Relaxed structures: Fm-3m Pt(100) on P42/nmc HfO2(001)

8 cells of Pt(100) on 5 of HfO2(001), with [010] along [120]; the film is strained by +1.3% and +1.3% in the plane and −2.1% along its normal. The learned potential PET-MAD placed the film on the substrate, for up to three pairs of terminations. DFT then relaxed up to 6 Å on each side of the interface, with the rest of the substrate held and the rest of the film rigid, and the same atoms of each slab alone.

The interface (Hf35O70Pt48), relaxed in r2SCAN+rVV10:
153
Lattice="3.5642 7.1284 0 -7.1284 3.5642 0 0 0 43.2" pbc="T T F"
O -5.373 3.572 7.181
O -1.809 3.572 7.181
O 1.755 3.572 7.181
O -1.809 7.136 7.181
O 1.755 7.136 7.181
Hf -1.805 1.789 8.126
Hf -5.369 5.354 8.126
Hf -1.805 5.354 8.126
Hf 1.76 5.354 8.126
Hf -1.805 8.918 8.126
O -0.022 1.791 9.059
O -3.586 5.355 9.059
O -0.022 5.355 9.059
O -3.586 8.92 9.059
O -0.022 8.92 9.059
O -5.367 3.571 9.791
O -1.803 3.571 9.791
O 1.761 3.571 9.791
O -1.803 7.135 9.791
O 1.761 7.135 9.791
Hf -3.588 3.565 10.764
Hf -0.024 3.565 10.764
Hf -3.588 7.129 10.764
Hf -0.024 7.129 10.764
Hf 3.541 7.129 10.764
O -0.004 1.783 11.762
O -3.569 5.347 11.762
O -0.004 5.347 11.762
O -3.569 8.911 11.762
O -0.004 8.911 11.762
O -5.345 3.564 12.36
O -1.78 3.564 12.36
O -5.345 7.129 12.36
O -1.78 7.129 12.36
O 1.784 7.129 12.36
Hf -1.782 1.782 13.374
Hf -5.346 5.346 13.374
Hf -1.782 5.346 13.374
Hf 1.782 5.346 13.374
Hf -1.782 8.911 13.374
O -3.564 1.782 14.412
O 0 1.782 14.412
O -3.564 5.346 14.412
O 0 5.346 14.412
O -3.564 8.911 14.412
O -5.346 3.564 14.912
O -1.782 3.564 14.912
O 1.782 3.564 14.912
O -1.782 7.128 14.912
O 1.782 7.128 14.912
Hf 0 0 15.95
Hf -3.564 3.564 15.95
Hf 0 3.564 15.95
Hf -3.564 7.128 15.95
Hf 0 7.128 15.95
O -3.564 1.782 16.988
O 0 1.782 16.988
O -3.564 5.346 16.988
O 0 5.346 16.988
O -3.564 8.911 16.988
O -5.346 3.564 17.488
O -1.782 3.564 17.488
O 1.782 3.564 17.488
O -1.782 7.128 17.488
O 1.782 7.128 17.488
Hf -1.782 1.782 18.526
Hf -5.346 5.346 18.526
Hf -1.782 5.346 18.526
Hf 1.782 5.346 18.526
Hf -1.782 8.911 18.526
O -3.558 1.78 19.538
O -3.56 5.332 19.533
O -3.57 8.869 19.535
O -0.001 1.758 19.561
O -0.004 5.363 19.572
O -5.369 3.527 20.128
O -1.778 3.579 20.091
O 1.754 3.575 20.115
O -1.784 7.114 20.103
O 1.774 7.12 20.099
Hf -3.563 3.604 21.085
Hf 0.003 3.632 21.139
Hf -3.567 7.118 21.112
Hf 0.005 7.128 21.097
Hf -0.024 0.054 21.168
O -4.006 5.343 21.999
O -0.096 1.877 22.142
O -3.692 8.893 22.098
O -0.119 8.915 22.079
O -0.024 5.397 22.183
O -1.916 3.694 22.695
O -1.98 7.023 22.726
O 1.834 7.218 22.723
O -5.643 3.556 22.862
O 1.58 3.635 22.874
Hf -1.874 8.841 23.622
Hf -1.873 1.904 23.655
Hf -5.415 5.38 23.706
Hf 1.763 5.439 23.741
Hf -1.627 5.354 23.908
O -3.674 2.09 24.493
O -3.577 5.31 24.486
O 0.093 6.317 24.529
O -3.581 8.666 24.632
O -0.141 1.715 24.774
Pt -0.786 3.51 25.863
Pt 1.107 6.707 26.339
Pt 0.176 0.404 26.415
Pt -3.211 2.423 26.432
Pt 1.792 4.064 26.432
Pt -4.393 4.978 26.376
Pt -2.462 8.443 26.399
Pt -1.697 5.854 26.656
Pt -1.656 1.383 28.306
Pt 0.957 2.279 28.301
Pt -5.213 3.238 28.33
Pt 2.771 5.889 28.319
Pt -0.786 7.718 28.316
Pt -2.547 4.01 28.401
Pt 0.099 4.914 28.367
Pt -3.527 6.755 28.391
Pt 0.091 0.525 30.242
Pt 1.876 4.096 30.248
Pt -1.669 5.858 30.24
Pt -2.583 8.552 30.237
Pt -3.471 2.28 30.258
Pt -0.776 3.146 30.271
Pt -4.345 4.969 30.291
Pt 0.967 6.748 30.263
Pt -1.681 1.397 32.151
Pt 0.993 2.288 32.151
Pt -5.245 3.179 32.151
Pt -2.572 4.07 32.151
Pt 0.102 4.961 32.151
Pt 2.775 5.852 32.151
Pt -3.463 6.743 32.151
Pt -0.789 7.634 32.151
Pt 0.103 0.505 34.072
Pt -3.461 2.287 34.072
Pt -0.788 3.178 34.072
Pt 1.885 4.069 34.072
Pt -4.352 4.96 34.072
Pt -1.679 5.851 34.072
Pt 0.994 6.742 34.072
Pt -2.57 8.525 34.072
Pt -1.68 1.398 35.945
Pt 0.993 2.289 35.945
Pt -5.244 3.18 35.945
Pt -2.571 4.071 35.945
Pt 0.102 4.962 35.945
Pt 2.775 5.854 35.945
Pt -3.462 6.745 35.945
Pt -0.789 7.636 35.945

The strained slab of Fm-3m Pt(100) alone (Pt48), relaxed in r2SCAN+rVV10:
48
Lattice="3.5642 7.1284 0 -7.1284 3.5642 0 0 0 23.04" pbc="T T F"
Pt 0.092 0.518 6.818
Pt -3.472 2.3 6.818
Pt -0.8 3.191 6.818
Pt 1.874 4.082 6.818
Pt -4.364 4.974 6.818
Pt -1.69 5.864 6.818
Pt 0.983 6.755 6.818
Pt -2.581 8.538 6.817
Pt -1.691 1.409 8.669
Pt 0.982 2.3 8.669
Pt -5.255 3.191 8.669
Pt -2.582 4.082 8.669
Pt 0.091 4.973 8.669
Pt 2.765 5.864 8.669
Pt -3.473 6.755 8.669
Pt -0.799 7.646 8.669
Pt 0.091 0.517 10.566
Pt -3.473 2.299 10.566
Pt -0.8 3.19 10.566
Pt 1.873 4.082 10.566
Pt -4.364 4.973 10.566
Pt -1.691 5.864 10.566
Pt 0.982 6.754 10.566
Pt -2.582 8.537 10.566
Pt -1.691 1.408 12.478
Pt 0.982 2.299 12.478
Pt -5.255 3.19 12.478
Pt -2.582 4.081 12.478
Pt 0.091 4.972 12.478
Pt 2.764 5.863 12.478
Pt -3.473 6.754 12.478
Pt -0.8 7.646 12.478
Pt 0.092 0.517 14.399
Pt -3.472 2.299 14.399
Pt -0.799 3.19 14.399
Pt 1.875 4.081 14.399
Pt -4.363 4.972 14.399
Pt -1.69 5.863 14.399
Pt 0.984 6.754 14.399
Pt -2.581 8.536 14.399
Pt -1.69 1.41 16.272
Pt 0.983 2.301 16.272
Pt -5.255 3.192 16.272
Pt -2.581 4.083 16.272
Pt 0.092 4.974 16.272
Pt 2.765 5.865 16.272
Pt -3.472 6.756 16.272
Pt -0.799 7.647 16.272
